Relaxed structures: In0.875Ga0.125As0.625P0.375/In0.625Al0.375As0.8125P0.1875 on InP(001)

Each layer is strained to the substrate's lattice, and an alloy is one quasirandom cell.

A superlattice of the two layers (Al9As34Ga4In35P14), relaxed in r2SCAN:
96
Lattice="8.3226 0 0 0 8.3226 0 0 0 35.7544" pbc="T T T"
In 8.269 8.236 0.704
In 8.266 4.254 0.809
In 4.219 8.255 0.796
In 4.222 4.231 0.867
P 2.065 4.21 2.224
As 2.055 8.282 2.226
P 6.264 4.204 2.433
As 6.274 8.286 2.425
In 2.067 2.127 3.676
Ga 6.259 2.134 3.719
In 2.038 6.203 3.785
Ga 6.29 6.195 3.805
As 4.249 2.095 5.152
As 8.236 2.093 5.178
As 4.256 6.231 5.201
P 8.226 6.226 5.192
In 8.288 4.204 6.731
In 8.285 8.276 6.709
In 4.192 0.011 6.756
In 4.19 4.152 6.776
As 2.062 4.175 8.3
As 2.062 8.306 8.292
As 6.256 8.307 8.349
As 6.257 4.174 8.351
In 2.027 2.081 9.871
In 6.292 2.084 9.887
In 2.076 6.237 9.924
In 6.245 6.235 9.937
As 4.166 2.096 11.397
P 8.314 2.09 11.414
P 4.168 6.219 11.408
P 8.314 6.23 11.426
In 8.28 0.006 12.883
In 8.294 4.152 12.928
In 4.206 8.278 12.893
In 4.195 4.197 12.968
As 2.085 0.001 14.383
P 2.071 4.158 14.367
P 6.257 4.16 14.511
As 6.238 8.32 14.549
In 2.112 2.126 15.887
Ga 6.226 2.146 15.87
In 2.044 6.194 15.87
Ga 6.281 6.173 15.856
P 8.211 6.227 17.234
As 8.221 2.077 17.302
As 4.269 6.138 17.29
As 4.275 2.172 17.405
Al 4.21 4.212 18.797
In 8.277 4.224 18.79
In 8.234 8.239 18.795
In 4.242 8.26 18.837
As 2.183 4.285 20.204
As 6.137 4.277 20.304
As 2.063 8.204 20.308
P 6.255 8.199 20.403
In 2.115 2.112 21.693
In 6.209 2.064 21.724
Al 2.064 6.212 21.752
Al 6.259 6.252 21.772
P 0.005 6.139 23.051
As 0.009 2.182 23.214
As 4.155 6.249 23.154
As 4.152 2.072 23.333
Al 0.001 4.241 24.531
Al 4.159 4.205 24.588
In 0.009 8.25 24.562
Al 4.153 8.278 24.605
As 2.066 4.194 25.916
As 6.255 4.195 25.904
As 2.18 8.303 26.04
As 6.143 8.303 26.026
In 2.113 2.121 27.549
In 6.209 2.127 27.537
In 2.074 6.212 27.588
In 6.247 6.208 27.577
P 8.318 6.25 29.036
As 8.318 2.067 29.081
As 4.166 2.186 29.212
As 4.163 6.133 29.153
In 0.006 4.223 30.562
Al 4.159 4.201 30.639
In 8.291 8.251 30.605
In 4.193 8.282 30.656
As 2.159 4.279 32.083
As 6.166 4.277 32.054
As 2.063 8.22 32.186
P 6.26 8.208 32.151
In 6.23 2.069 33.487
Al 6.278 6.26 33.528
In 2.097 2.118 33.584
Al 2.042 6.219 33.609
As 4.194 6.224 34.897
P 8.29 6.208 34.872
As 4.204 2.098 35.115
As 8.285 2.115 35.069
